Relaxed surfaces of Hg2Ru2O7 (Fd-3m)

Miller indices refer to the conventional cell with roughly a = 10.2 Å. A slab's termination, or an adsorbate's site, needn't be the most stable one. Unless it was free, the lattice is the bulk crystal's, which may come from another functional.

A (111) slab (16 Hg, 56 O and 16 Ru atoms), relaxed in RPBE with the first 36 atoms held:
88
Lattice="7.3656 0 0 0 12.7701 0 0 0 25.0058" pbc="T T F"
Hg 5.524 1.133 10.558
Ru 3.654 4.273 10.632
Hg 7.275 4.273 10.632
Hg 1.841 7.518 10.558
Hg 3.593 10.659 10.632
Ru 7.337 10.659 10.632
Hg 1.841 1.029 10.706
Hg 5.524 7.414 10.706
O 0 2.146 11.384
O 3.683 8.531 11.384
O 3.683 2.663 11.749
O 5.11 5.1 11.723
O 0 9.048 11.749
O 1.427 11.485 11.723
O 2.325 5.06 11.779
O 6.007 11.445 11.779
O 2.256 0.845 13.227
O 5.939 7.23 13.227
O 5.041 0.805 13.283
O 0 4.793 13.253
O 1.358 7.19 13.283
O 3.683 11.178 13.253
Hg 0.09 2.149 13.641
Ru 3.712 2.149 13.641
Ru 1.841 5.359 13.617
Ru 0.029 8.534 13.641
Hg 3.773 8.534 13.641
Ru 5.524 11.744 13.617
Ru 5.524 5.325 13.664
Ru 1.841 11.71 13.664
O 5.041 3.493 13.998
O 3.683 5.89 14.028
O 1.358 9.878 13.998
O 0 12.275 14.028
O 2.256 3.454 14.054
O 5.939 9.839 14.054
O 3.674 2.661 7.246
O 2.282 5.075 7.235
O 5.066 5.073 7.242
O 7.357 9.046 7.246
O 1.383 11.458 7.242
O 5.965 11.46 7.235
Hg 3.674 0.013 7.445
Hg 7.357 6.398 7.445
O 1.398 1.326 7.605
O 5.963 1.338 7.632
Ru 5.466 3.236 7.632
O 7.358 3.759 7.628
Ru 3.679 6.34 7.644
O 2.28 7.723 7.632
O 5.081 7.711 7.605
Ru 1.783 9.621 7.632
O 3.676 10.144 7.628
Ru 7.362 12.725 7.644
Ru 1.884 3.235 7.659
Ru 5.567 9.62 7.659
O 2.239 3.43 9.496
O 5.131 3.44 9.501
O 3.669 5.936 9.494
O 1.448 9.825 9.501
O 5.922 9.815 9.496
O 7.352 12.321 9.494
O 3.712 0.017 9.978
O 0.029 6.402 9.978
O 1.443 5.567 15.448
O 5.125 11.952 15.448
O 3.625 1.597 15.5
O 5.97 5.677 15.501
O 7.308 7.982 15.5
O 2.287 12.062 15.501
O 7.291 2.179 16.118
O 3.608 8.564 16.118
Hg 7.241 0.016 16.712
Hg 1.79 3.352 16.669
Hg 3.558 6.401 16.712
Hg 5.473 9.737 16.669
Ru 3.507 0.145 16.801
Hg 5.482 3.25 16.793
Ru 7.19 6.53 16.801
Hg 1.799 9.635 16.793
O 3.681 4.302 17.301
O 7.364 10.687 17.301
O 4.949 0.829 17.607
O 7.312 4.927 17.586
O 1.266 7.214 17.607
O 3.63 11.312 17.586
O 2.229 0.88 17.76
O 5.911 7.265 17.76

A (111) slab (16 Hg, 56 O and 16 Ru atoms), relaxed in RPBE with the first 44 atoms held:
88
Lattice="7.3656 0 0 0 12.7701 0 0 0 25.0058" pbc="T T F"
O 3.674 2.661 5.997
O 2.282 5.074 5.983
O 5.067 5.073 5.992
O 7.357 9.046 5.997
O 1.384 11.458 5.992
O 5.965 11.46 5.983
Hg 3.675 0.013 6.195
Hg 7.357 6.398 6.195
O 1.399 1.326 6.354
O 5.963 1.338 6.382
Ru 1.884 3.235 6.409
Ru 5.466 3.236 6.382
O 7.359 3.758 6.378
Ru 3.679 6.34 6.394
O 2.28 7.723 6.382
O 5.082 7.711 6.354
Ru 1.784 9.621 6.382
Ru 5.567 9.62 6.409
O 3.676 10.144 6.378
Ru 7.362 12.725 6.394
O 2.239 3.43 8.246
O 3.669 5.936 8.243
O 5.922 9.815 8.246
O 7.352 12.321 8.243
O 5.131 3.44 8.251
O 1.448 9.825 8.251
O 3.712 0.017 8.728
O 0.029 6.402 8.728
Hg 5.524 1.133 9.308
Hg 1.841 7.518 9.308
Ru 3.654 4.273 9.382
Hg 7.275 4.273 9.382
Hg 3.593 10.659 9.382
Ru 7.337 10.659 9.382
Hg 1.841 1.029 9.456
Hg 5.524 7.414 9.456
O 0 2.146 10.134
O 3.683 8.531 10.134
O 3.683 2.663 10.499
O 2.325 5.06 10.529
O 5.11 5.1 10.473
O 0 9.048 10.499
O 6.007 11.445 10.529
O 1.427 11.485 10.473
O 2.27 0.841 11.939
O 5.953 7.227 11.939
O 5.085 0.828 12.012
O 0.007 4.766 12.013
O 1.402 7.213 12.012
O 3.689 11.151 12.013
Ru 3.708 2.152 12.367
Ru 5.529 5.335 12.39
Ru 1.843 5.357 12.389
Ru 0.025 8.537 12.367
Ru 1.846 11.72 12.39
Ru 5.526 11.742 12.389
Hg 0.1 2.139 12.511
Hg 3.782 8.524 12.511
O 5.047 3.5 12.739
O 1.364 9.885 12.739
O 2.246 3.432 12.792
O 3.698 5.944 12.751
O 5.929 9.817 12.792
O 0.015 12.329 12.751
O 3.628 1.593 14.227
O 1.456 5.571 14.2
O 5.972 5.693 14.233
O 7.311 7.978 14.227
O 5.138 11.956 14.2
O 2.289 12.079 14.233
O 7.292 2.191 14.969
O 3.609 8.576 14.969
Hg 7.233 0.027 15.524
Ru 3.489 0.159 15.535
Hg 1.782 3.36 15.488
Hg 3.55 6.412 15.524
Ru 7.172 6.544 15.535
Hg 5.465 9.745 15.488
Hg 5.471 3.261 15.587
Hg 1.788 9.647 15.587
O 3.667 4.312 16.081
O 7.35 10.697 16.081
O 4.934 0.841 16.35
O 7.293 4.942 16.333
O 3.61 11.327 16.333
O 1.251 7.226 16.35
O 2.22 0.895 16.509
O 5.903 7.281 16.509

A (111) slab (16 Hg, 56 O and 16 Ru atoms), relaxed in RPBE with the first 44 atoms held:
88
Lattice="7.3656 0 0 0 12.7701 0 0 0 25.0058" pbc="T T F"
O 2.229 0.88 5.995
O 5.911 7.265 5.995
O 4.949 0.829 6.149
O 1.266 7.214 6.149
O 7.312 4.927 6.17
O 3.629 11.312 6.17
O 3.681 4.302 6.455
O 7.364 10.687 6.455
Hg 7.241 0.016 7.044
Ru 3.507 0.145 6.955
Hg 5.482 3.25 6.963
Hg 3.558 6.401 7.044
Ru 7.19 6.53 6.955
Hg 1.799 9.635 6.963
Hg 1.79 3.352 7.087
Hg 5.473 9.737 7.087
O 7.291 2.179 7.637
O 3.608 8.564 7.637
O 3.625 1.597 8.256
O 1.443 5.567 8.307
O 5.969 5.677 8.255
O 7.308 7.982 8.256
O 5.125 11.952 8.307
O 2.286 12.062 8.255
O 2.256 3.454 9.702
O 3.683 5.89 9.728
O 5.939 9.839 9.702
O 0 12.275 9.728
O 5.041 3.493 9.758
O 1.358 9.878 9.758
Hg 0.09 2.149 10.115
Ru 3.712 2.149 10.115
Ru 5.524 5.325 10.092
Ru 1.841 5.359 10.139
Ru 0.029 8.534 10.115
Hg 3.773 8.534 10.115
Ru 1.841 11.71 10.092
Ru 5.524 11.744 10.139
O 2.256 0.845 10.529
O 5.041 0.805 10.473
O 0 4.793 10.503
O 1.358 7.19 10.473
O 5.939 7.23 10.529
O 3.683 11.178 10.503
O 3.669 2.659 12.013
O 2.33 5.057 12.01
O 5.094 5.092 12.017
O 7.352 9.044 12.013
O 6.013 11.442 12.01
O 1.411 11.477 12.017
O 7.298 2.141 12.507
O 3.615 8.527 12.507
Hg 1.87 1.03 13.016
Hg 5.553 7.415 13.016
Hg 5.493 1.074 13.094
Ru 3.664 4.263 13.146
Hg 7.327 4.302 13.068
Hg 1.81 7.459 13.094
Ru 7.346 10.648 13.146
Hg 3.644 10.687 13.068
O 3.741 0.008 13.76
O 0.059 6.393 13.76
O 2.227 3.417 14.232
O 5.909 9.802 14.232
O 5.113 3.496 14.309
O 3.76 5.899 14.313
O 1.43 9.881 14.309
O 0.077 12.284 14.313
O 1.398 1.301 16.115
Ru 1.858 3.199 16.052
Ru 5.445 3.222 16.131
O 7.341 3.722 16.077
Ru 3.658 6.307 16.124
O 5.081 7.686 16.115
Ru 1.762 9.607 16.131
Ru 5.541 9.584 16.052
O 3.658 10.107 16.077
Ru 7.341 12.692 16.124
Hg 3.666 0.002 16.383
O 5.947 1.297 16.409
Hg 7.349 6.387 16.383
O 2.264 7.682 16.409
O 3.641 2.633 16.483
O 2.236 5.038 16.462
O 7.324 9.018 16.483
O 5.919 11.423 16.462
O 5.03 5.042 16.726
O 1.347 11.427 16.726

A (111) slab with OH added as an adsorbate (1 H, 16 Hg, 57 O and 16 Ru atoms, net moment 0.7 μB), relaxed in RPBE with the first 44 atoms held:
90
Lattice="7.3656 0 0 0 12.7701 0 0 0 25.0058" pbc="T T F"
O 2.229 0.88 5.995
O 5.911 7.265 5.995
O 4.949 0.829 6.149
O 1.266 7.214 6.149
O 7.312 4.927 6.17
O 3.629 11.312 6.17
O 3.681 4.302 6.455
O 7.364 10.687 6.455
Hg 7.241 0.016 7.044
Ru 3.507 0.145 6.955
Hg 5.482 3.25 6.963
Hg 3.558 6.401 7.044
Ru 7.19 6.53 6.955
Hg 1.799 9.635 6.963
Hg 1.79 3.352 7.087
Hg 5.473 9.737 7.087
O 7.291 2.179 7.637
O 3.608 8.564 7.637
O 3.625 1.597 8.256
O 1.443 5.567 8.307
O 5.969 5.677 8.255
O 7.308 7.982 8.256
O 5.125 11.952 8.307
O 2.286 12.062 8.255
O 2.256 3.454 9.702
O 3.683 5.89 9.728
O 5.939 9.839 9.702
O 0 12.275 9.728
O 5.041 3.493 9.758
O 1.358 9.878 9.758
Hg 0.09 2.149 10.115
Ru 3.712 2.149 10.115
Ru 5.524 5.325 10.092
Ru 1.841 5.359 10.139
Ru 0.029 8.534 10.115
Hg 3.773 8.534 10.115
Ru 1.841 11.71 10.092
Ru 5.524 11.744 10.139
O 2.256 0.845 10.529
O 5.041 0.805 10.473
O 0 4.793 10.503
O 1.358 7.19 10.473
O 5.939 7.23 10.529
O 3.683 11.178 10.503
O 3.674 2.652 12.017
O 2.376 5.041 12.028
O 5.113 5.089 12.039
O 7.355 9.04 12.01
O 6.02 11.435 11.994
O 1.413 11.479 12.016
O 7.232 2.173 12.523
O 3.61 8.553 12.489
Hg 1.84 1.035 12.997
Hg 5.552 7.436 13.013
Hg 5.465 1.098 13.14
Ru 3.699 4.256 13.143
Hg 7.304 4.315 13.09
Hg 1.804 7.468 13.077
Hg 3.642 10.7 13.066
Ru 7.344 10.651 13.142
O 3.73 0.009 13.766
O 0.054 6.4 13.758
O 2.167 3.336 14.191
O 5.892 9.828 14.223
O 3.766 6.012 14.268
O 1.41 9.862 14.307
O 0.046 12.298 14.267
O 4.903 3.558 14.488
O 1.286 1.34 16.03
Ru 1.796 3.221 15.987
Ru 5.534 9.612 16.049
O 5.868 1.308 16.147
O 7.331 3.809 16.115
Ru 3.646 6.353 16.069
O 5.072 7.738 16.051
Ru 1.748 9.665 16.141
O 3.639 10.132 16.097
Ru 7.28 12.738 16.079
Ru 5.376 3.238 16.347
O 2.227 5.061 16.305
Hg 3.602 0.051 16.371
Hg 7.35 6.382 16.394
O 2.274 7.637 16.466
O 7.323 9.064 16.502
O 5.906 11.449 16.454
O 3.475 2.615 16.617
O 1.337 11.487 16.653
O 4.964 5.215 16.787
O 5.662 3.03 18.253
H 5.366 3.85 18.69

A (111) slab with O2H added as an adsorbate (1 H, 16 Hg, 58 O and 16 Ru atoms, net moment 0.8 μB), relaxed in RPBE with the first 44 atoms held:
91
Lattice="7.3656 0 0 0 12.7701 0 0 0 25.0058" pbc="T T F"
O 2.229 0.88 5.995
O 5.911 7.265 5.995
O 4.949 0.829 6.149
O 1.266 7.214 6.149
O 7.312 4.927 6.17
O 3.629 11.312 6.17
O 3.681 4.302 6.455
O 7.364 10.687 6.455
Hg 7.241 0.016 7.044
Ru 3.507 0.145 6.955
Hg 5.482 3.25 6.963
Hg 3.558 6.401 7.044
Ru 7.19 6.53 6.955
Hg 1.799 9.635 6.963
Hg 1.79 3.352 7.087
Hg 5.473 9.737 7.087
O 7.291 2.179 7.637
O 3.608 8.564 7.637
O 3.625 1.597 8.256
O 1.443 5.567 8.307
O 5.969 5.677 8.255
O 7.308 7.982 8.256
O 5.125 11.952 8.307
O 2.286 12.062 8.255
O 2.256 3.454 9.702
O 3.683 5.89 9.728
O 5.939 9.839 9.702
O 0 12.275 9.728
O 5.041 3.493 9.758
O 1.358 9.878 9.758
Hg 0.09 2.149 10.115
Ru 3.712 2.149 10.115
Ru 5.524 5.325 10.092
Ru 1.841 5.359 10.139
Ru 0.029 8.534 10.115
Hg 3.773 8.534 10.115
Ru 1.841 11.71 10.092
Ru 5.524 11.744 10.139
O 2.256 0.845 10.529
O 5.041 0.805 10.473
O 0 4.793 10.503
O 1.358 7.19 10.473
O 5.939 7.23 10.529
O 3.683 11.178 10.503
O 3.672 2.657 12.01
O 2.337 5.051 11.994
O 5.097 5.096 12.015
O 7.353 9.044 12.015
O 6.051 11.431 12.028
O 1.428 11.475 12.034
O 7.299 2.165 12.49
O 3.556 8.557 12.524
Hg 1.874 1.055 13.012
Hg 5.529 7.425 12.996
Hg 5.49 1.088 13.074
Ru 3.664 4.271 13.142
Hg 7.331 4.319 13.065
Hg 1.787 7.489 13.142
Ru 0.012 10.643 13.142
Hg 3.618 10.701 13.096
O 3.741 0.024 13.759
O 0.052 6.402 13.764
O 2.218 3.447 14.226
O 5.868 9.73 14.192
O 5.105 3.484 14.302
O 3.741 5.917 14.27
O 0.101 12.383 14.281
O 1.256 9.941 14.47
O 4.981 7.736 16.047
Ru 5.491 9.616 15.992
O 1.393 1.357 16.061
Ru 1.864 3.233 16.052
Ru 5.443 3.289 16.135
O 7.335 3.76 16.096
Ru 3.613 6.355 16.083
O 3.649 10.199 16.078
Ru 7.327 12.754 16.073
O 2.194 7.689 16.153
Ru 1.707 9.626 16.324
O 5.914 11.455 16.314
Hg 3.672 0.007 16.383
Hg 7.297 6.438 16.374
O 5.969 1.265 16.467
O 3.652 2.68 16.496
O 2.24 5.067 16.46
O 7.185 9.013 16.604
O 5.036 5.108 16.652
O 1.292 11.597 16.841
O 2.036 9.353 18.229
H 1.475 11.129 18.506
O 1.726 10.389 19.133

A (111) slab with O2H added as an adsorbate (1 H, 16 Hg, 58 O and 16 Ru atoms, net moment 1.3 μB), relaxed in RPBE with the first 44 atoms held:
91
Lattice="7.3656 0 0 0 12.7701 0 0 0 25.0058" pbc="T T F"
O 2.229 0.88 5.995
O 5.911 7.265 5.995
O 4.949 0.829 6.149
O 1.266 7.214 6.149
O 7.312 4.927 6.17
O 3.629 11.312 6.17
O 3.681 4.302 6.455
O 7.364 10.687 6.455
Hg 7.241 0.016 7.044
Ru 3.507 0.145 6.955
Hg 5.482 3.25 6.963
Hg 3.558 6.401 7.044
Ru 7.19 6.53 6.955
Hg 1.799 9.635 6.963
Hg 1.79 3.352 7.087
Hg 5.473 9.737 7.087
O 7.291 2.179 7.637
O 3.608 8.564 7.637
O 3.625 1.597 8.256
O 1.443 5.567 8.307
O 5.969 5.677 8.255
O 7.308 7.982 8.256
O 5.125 11.952 8.307
O 2.286 12.062 8.255
O 2.256 3.454 9.702
O 3.683 5.89 9.728
O 5.939 9.839 9.702
O 0 12.275 9.728
O 5.041 3.493 9.758
O 1.358 9.878 9.758
Hg 0.09 2.149 10.115
Ru 3.712 2.149 10.115
Ru 5.524 5.325 10.092
Ru 1.841 5.359 10.139
Ru 0.029 8.534 10.115
Hg 3.773 8.534 10.115
Ru 1.841 11.71 10.092
Ru 5.524 11.744 10.139
O 2.256 0.845 10.529
O 5.041 0.805 10.473
O 0 4.793 10.503
O 1.358 7.19 10.473
O 5.939 7.23 10.529
O 3.683 11.178 10.503
O 3.672 2.671 12.004
O 2.313 5.061 12
O 5.103 5.087 12.011
O 0.016 9.045 12.036
O 6.001 11.428 12.045
O 1.392 11.46 12.088
O 7.304 2.097 12.519
O 3.663 8.445 12.488
Hg 7.324 4.32 13.035
Hg 5.559 7.412 13.049
Hg 1.828 0.983 13.056
Hg 5.51 1.054 13.103
Ru 3.669 4.243 13.108
Hg 1.826 7.449 13.085
Ru 7.328 10.611 13.143
Hg 3.612 10.667 13.159
O 0.046 6.435 13.746
O 3.736 0.081 13.769
O 2.153 3.523 14.215
O 5.142 3.544 14.272
O 3.708 5.832 14.344
O 6.077 9.805 14.315
O 1.502 9.901 14.365
O 0.186 12.316 14.622
O 3.724 9.809 15.522
Ru 1.841 3.242 15.99
O 7.319 3.82 16.037
Ru 5.419 3.293 16.075
Ru 3.716 6.202 16.138
O 5.179 7.537 16.053
Ru 1.894 9.379 16.127
Ru 5.532 9.444 16.121
O 1.404 1.416 16.175
Ru 7.098 0.035 16.338
Hg 3.565 0.121 16.339
O 5.749 1.352 16.409
O 3.621 2.675 16.358
O 2.259 7.548 16.412
O 5.671 11.523 16.426
Hg 0.002 6.346 16.505
O 0.049 8.865 16.483
O 2.219 5.003 16.66
O 5.118 5.03 16.808
O 2.039 10.43 17.451
O 0.393 12.512 17.866
O 5.061 9.38 18
H 5.152 10.277 18.371
